Relaxed structures: P-31m InSiTe3(0001) on Fd-3m Ge(111)

1 cell of InSiTe3(0001) on 3 of Ge(111), with [2-1-10] along [1-21]; the film is strained by −2.1% and −2.1% in the plane and +1.9% along its normal. The learned potential PET-MAD placed the film on the substrate, for up to three pairs of terminations. DFT then relaxed up to 6 Å on each side of the interface, with the rest of the substrate held and the rest of the film rigid, and the same atoms of each slab alone.

The interface (42 Ge, 3 H, 8 In, 8 Si and 24 Te atoms), relaxed in r2SCAN+rVV10:
85
Lattice="0 6.9296 0 -6.0012 -3.4648 0 0 0 64" pbc="T T F"
H -5.991 1.156 6.842
H -1.99 1.156 6.842
H -3.99 4.621 6.842
Ge -5.992 1.157 8.384
Ge -1.992 1.157 8.384
Ge -3.992 4.622 8.384
Ge -5.993 -1.153 9.163
Ge -3.993 2.312 9.163
Ge -1.992 5.776 9.163
Ge -5.994 -1.154 11.608
Ge -3.993 2.311 11.608
Ge -1.993 5.775 11.608
Ge -3.994 0.001 12.43
Ge -5.994 3.465 12.43
Ge -1.993 3.465 12.43
Ge -4.001 0 14.879
Ge 0 0 14.879
Ge -2 3.465 14.879
Ge -4.001 -2.31 15.696
Ge -2 1.155 15.696
Ge 0 4.62 15.696
Ge -4.001 -2.31 18.146
Ge -2 1.155 18.146
Ge 0 4.62 18.146
Ge -2 -1.155 18.962
Ge -4.001 2.31 18.962
Ge 0 2.31 18.962
Ge -2 -1.155 21.413
Ge -4.001 2.31 21.413
Ge 0 2.31 21.413
Ge -4.001 0 22.229
Ge 0 0 22.229
Ge -2 3.465 22.229
Ge -3.992 -0.007 24.688
Ge -5.994 3.462 24.687
Ge -1.996 3.457 24.687
Ge -5.993 1.148 25.496
Ge -1.991 1.147 25.514
Ge -3.991 4.613 25.514
Ge -4.018 -2.3 27.978
Ge -2.019 1.161 27.978
Ge -0.03 4.635 27.954
Ge -2.013 -1.15 28.813
Ge -4.029 2.311 28.787
Ge -0.017 2.332 28.786
Te -4.005 0.01 31.306
Te -0.038 0.067 31.302
Te -2.071 3.475 31.303
Si -0.037 4.648 32.155
In -4.032 -2.284 33.268
In -2.031 1.181 33.268
Si -0.03 4.645 34.456
Te -2.088 -1.096 35.202
Te -0.029 2.268 35.207
Te -3.972 2.368 35.206
Te -3.968 -0.01 38.649
Te -0.024 0.075 38.649
Te -2.072 3.455 38.648
Si -0.02 4.636 39.426
In -4.022 -2.295 40.579
In -2.018 1.174 40.583
Si -0.021 4.637 41.736
Te -2.071 -1.104 42.511
Te -0.015 2.27 42.515
Te -3.974 2.359 42.513
Te -3.968 -0.01 45.993
Te -0.024 0.075 45.993
Te -2.072 3.455 45.992
Si -0.02 4.636 46.769
In -4.022 -2.295 47.923
In -2.018 1.174 47.926
Si -0.021 4.637 49.08
Te -2.071 -1.104 49.855
Te -0.015 2.27 49.858
Te -3.974 2.359 49.856
Te -3.968 -0.01 53.336
Te -0.024 0.075 53.336
Te -2.072 3.455 53.336
Si -0.02 4.637 54.112
In -4.019 -2.295 55.256
In -2.016 1.174 55.26
Si -0.023 4.633 56.41
Te -2.075 -1.111 57.183
Te -0.017 2.263 57.186
Te -3.972 2.354 57.182

The strained slab of P-31m InSiTe3(0001) alone (8 In, 8 Si and 24 Te atoms), relaxed in r2SCAN+rVV10:
40
Lattice="0 6.9296 0 -6.0012 -3.4648 0 0 0 40.32" pbc="T T F"
Te -3.971 -0.019 7.264
Te -0.022 0.072 7.266
Te -2.071 3.447 7.266
Si -0.02 4.632 8.036
In -4.02 -2.298 9.178
In -2.022 1.166 9.179
Si -0.02 4.631 10.346
Te -2.076 -1.111 11.104
Te -0.019 2.256 11.102
Te -3.965 2.353 11.103
Te -3.962 -0.017 14.499
Te -0.017 0.068 14.498
Te -2.066 3.448 14.498
Si -0.014 4.629 15.275
In -4.015 -2.302 16.429
In -2.011 1.167 16.432
Si -0.015 4.63 17.585
Te -2.064 -1.111 18.361
Te -0.008 2.263 18.364
Te -3.967 2.352 18.362
Te -3.962 -0.017 21.842
Te -0.017 0.068 21.842
Te -2.066 3.448 21.841
Si -0.014 4.629 22.619
In -4.015 -2.302 23.772
In -2.011 1.167 23.775
Si -0.015 4.63 24.929
Te -2.064 -1.111 25.704
Te -0.008 2.263 25.708
Te -3.967 2.352 25.706
Te -3.962 -0.017 29.186
Te -0.017 0.068 29.186
Te -2.066 3.448 29.185
Si -0.014 4.63 29.962
In -4.013 -2.302 31.105
In -2.01 1.167 31.109
Si -0.017 4.626 32.259
Te -2.069 -1.118 33.032
Te -3.966 2.347 33.031
Te -0.011 2.256 33.035
